Relaxed crystal structures

CsTiTa2S6 (P-62m), relaxed in r2SCAN:
{"group": "P-62m", "cell": {"a": 5.835, "c": 8.934}, "sites": [["Ti", "1a", 0, 0, 0], ["Ta", "2c", "1/3", "2/3", 0], ["Cs", "1b", 0, 0, 0.5], ["S", "6i", 0.3351, 0, 0.1714]]}

TlTi2TaS6 (P-31m), relaxed in r2SCAN:
{"group": "P-31m", "cell": {"a": 5.911, "c": 7.979}, "sites": [["Ta", "1a", 0, 0, 0], ["Ti", "2c", "1/3", "2/3", 0], ["Tl", "1b", 0, 0, 0.5], ["S", "6k", 0.3359, 0, 0.1828]]}

LiTi9Ta4NS25 (P3), relaxed in r2SCAN:
{"group": "P3", "cell": {"a": 12.262, "c": 6.183}, "sites": [["N", "1a", 0, 0, 0.1263], ["Li", "1c", "2/3", "1/3", 0.4997], ["Ta", "1c", "2/3", "1/3", 0.0002], ["Ta", "3d", 0.1214, 0.1717, 0.0074], ["Ti", "3d", 0.8971, 0.2547, -0.003], ["Ti", "3d", 0.436, 0.4158, -0.0013], ["Ti", "3d", 0.2061, 0.4887, -0.0003], ["S", "3d", 0.228, 0.9236, 0.2345], ["S", "3d", 0.7716, 0.0768, 0.2313], ["S", "3d", 0.5365, 0.1517, 0.236], ["S", "3d", 0.4609, 0.8455, 0.2322], ["S", "1b", "1/3", "2/3", 0.7698], ["S", "3d", 0.5632, 0.5894, 0.7704], ["S", "3d", 0.1028, 0.746, 0.7698], ["S", "3d", 0.8685, 0.816, 0.7538], ["S", "3d", 0.7968, 0.5141, 0.7644]]}

NaTi9Ta4NS25 (P1), relaxed in r2SCAN:
{"group": "P1", "cell": {"a": 12.291, "b": 12.294, "c": 6.743, "alpha": 90.02, "beta": 89.91, "gamma": 120}, "sites": [["N", "1a", -0.0005, -0.0005, 0.1092], ["Na", "1a", 0.6669, 0.3334, 0.4991], ["Ti", "1a", 0.6658, 0.3333, 0.0023], ["Ti", "1a", 0.1134, 0.1615, 0.0045], ["Ti", "1a", 0.8366, 0.951, 0.0033], ["Ti", "1a", 0.0484, 0.8846, 0.0033], ["Ta", "1a", 0.8922, 0.2487, 0.0032], ["Ta", "1a", 0.7493, 0.6454, -0.0007], ["Ta", "1a", 0.3544, 0.104, 0.0031], ["Ti", "1a", 0.4342, 0.4143, -0.0028], ["Ti", "1a", 0.5846, 0.0163, -0.0027], ["Ti", "1a", 0.9824, 0.5702, -0.0043], ["Ta", "1a", 0.2092, 0.4889, -0.0071], ["Ti", "1a", 0.5176, 0.723, -0.0026], ["Ti", "1a", 0.2802, 0.7969, -0.0016], ["S", "1a", 0.2258, 0.9222, 0.214], ["S", "1a", 0.0772, 0.304, 0.2127], ["S", "1a", 0.6961, 0.7736, 0.2128], ["S", "1a", 0.7703, 0.0736, 0.2147], ["S", "1a", 0.9257, 0.697, 0.2128], ["S", "1a", 0.3024, 0.2293, 0.2131], ["S", "1a", 0.5371, 0.1513, 0.2129], ["S", "1a", 0.849, 0.3869, 0.2118], ["S", "1a", 0.6137, 0.4629, 0.2129], ["S", "1a", 0.4608, 0.8449, 0.2112], ["S", "1a", 0.1547, 0.6161, 0.2128], ["S", "1a", 0.3848, 0.5396, 0.2134], ["S", "1a", 0.3345, 0.6682, 0.7844], ["S", "1a", 0.5642, 0.59, 0.7864], ["S", "1a", 0.4105, 0.9746, 0.787], ["S", "1a", 0.0247, 0.4362, 0.7845], ["S", "1a", 0.1038, 0.7473, 0.7897], ["S", "1a", 0.2543, 0.3559, 0.7866], ["S", "1a", 0.6433, 0.8972, 0.7895], ["S", "1a", 0.8704, 0.8179, 0.7737], ["S", "1a", 0.1827, 0.0529, 0.7755], ["S", "1a", 0.9474, 0.1302, 0.7759], ["S", "1a", 0.7976, 0.5138, 0.7868], ["S", "1a", 0.4864, 0.2837, 0.7874], ["S", "1a", 0.7161, 0.2025, 0.7874]]}

NaSc3Ti6Ta4NS25 (P3), relaxed in r2SCAN:
{"group": "P3", "cell": {"a": 12.592, "c": 6.754}, "sites": [["N", "1a", 0, 0, 0.1032], ["Na", "1c", "2/3", "1/3", 0.5049], ["Ta", "1c", "2/3", "1/3", 0.0125], ["Ti", "3d", 0.1148, 0.1581, 0.0003], ["Ti", "3d", 0.8971, 0.2479, 0.0016], ["Sc", "3d", 0.431, 0.4081, 0.0023], ["Ta", "3d", 0.199, 0.4763, -0.014], ["S", "3d", 0.2252, 0.9202, 0.2045], ["S", "3d", 0.7841, 0.0779, 0.2095], ["S", "3d", 0.533, 0.1558, 0.2144], ["S", "3d", 0.456, 0.8383, 0.2041], ["S", "1b", "1/3", "2/3", 0.7843], ["S", "3d", 0.5683, 0.5939, 0.7861], ["S", "3d", 0.1059, 0.7517, 0.7808], ["S", "3d", 0.8712, 0.8173, 0.7817], ["S", "3d", 0.7869, 0.5126, 0.7927]]}

NaTi6Ta4V3NS25 (P3), relaxed in r2SCAN:
{"group": "P3", "cell": {"a": 12.33, "c": 6.798}, "sites": [["N", "1a", 0, 0, 0.1065], ["Na", "1c", "2/3", "1/3", 0.5044], ["Ta", "1c", "2/3", "1/3", 0.0125], ["Ti", "3d", 0.1188, 0.1594, 0.0014], ["Ti", "3d", 0.8945, 0.2514, -0.0011], ["V", "3d", 0.4341, 0.4127, 0.0027], ["Ta", "3d", 0.2057, 0.4732, -0.0119], ["S", "3d", 0.2265, 0.9226, 0.2061], ["S", "3d", 0.7737, 0.0753, 0.2038], ["S", "3d", 0.5346, 0.1509, 0.2142], ["S", "3d", 0.4613, 0.8455, 0.2065], ["S", "1b", "1/3", "2/3", 0.7857], ["S", "3d", 0.5644, 0.5883, 0.7919], ["S", "3d", 0.0996, 0.7444, 0.7792], ["S", "3d", 0.8704, 0.8158, 0.7809], ["S", "3d", 0.7956, 0.5129, 0.7945]]}

NaTi9Ta4NS25 (P3), relaxed in r2SCAN:
{"group": "P3", "cell": {"a": 12.271, "c": 6.792}, "sites": [["N", "1a", 0, 0, 0.1137], ["Na", "1c", "2/3", "1/3", 0.5002], ["Ta", "1c", "2/3", "1/3", 0.0011], ["Ta", "3d", 0.1212, 0.1716, 0.0061], ["Ti", "3d", 0.8976, 0.2545, -0.0024], ["Ti", "3d", 0.4355, 0.4161, -0.0011], ["Ti", "3d", 0.2062, 0.4887, -0.0005], ["S", "3d", 0.2276, 0.9233, 0.2137], ["S", "3d", 0.7719, 0.0767, 0.2109], ["S", "3d", 0.5356, 0.1505, 0.2132], ["S", "3d", 0.4608, 0.8451, 0.2114], ["S", "1b", "1/3", "2/3", 0.7902], ["S", "3d", 0.563, 0.5894, 0.7907], ["S", "3d", 0.1031, 0.7463, 0.79], ["S", "3d", 0.8684, 0.8159, 0.7752], ["S", "3d", 0.7975, 0.515, 0.7882]]}
